Relaxed surfaces of GeSbTe (P-3m1)

Miller indices refer to the conventional cell with roughly a = 4.1 Å, c = 35.6 Å. A slab's termination, or an adsorbate's site, needn't be the most stable one. Unless it was free, the lattice is the bulk crystal's, which may come from another functional.

A (0001) slab (6 Ge, 6 Sb and 6 Te atoms), relaxed in r2SCAN+rVV10:
18
Lattice="4.1681 0 0 -2.084 3.6097 0 0 0 46.5865" pbc="T T F"
Te 2.084 1.203 7.235
Sb 0 0 8.971
Te 0 2.406 10.998
Sb 2.084 1.203 13.026
Te 0 0 14.775
Sb 0 2.406 17.688
Ge 2.084 1.203 18.878
Ge 2.084 1.203 21.329
Ge 0 0 22.062
Ge 0 0 24.525
Ge 0 2.406 25.257
Ge 0 2.406 27.709
Sb 2.084 1.203 28.898
Te 0 0 31.812
Sb 0 2.406 33.561
Te 2.084 1.203 35.588
Sb 0 0 37.615
Te 0 2.406 39.351
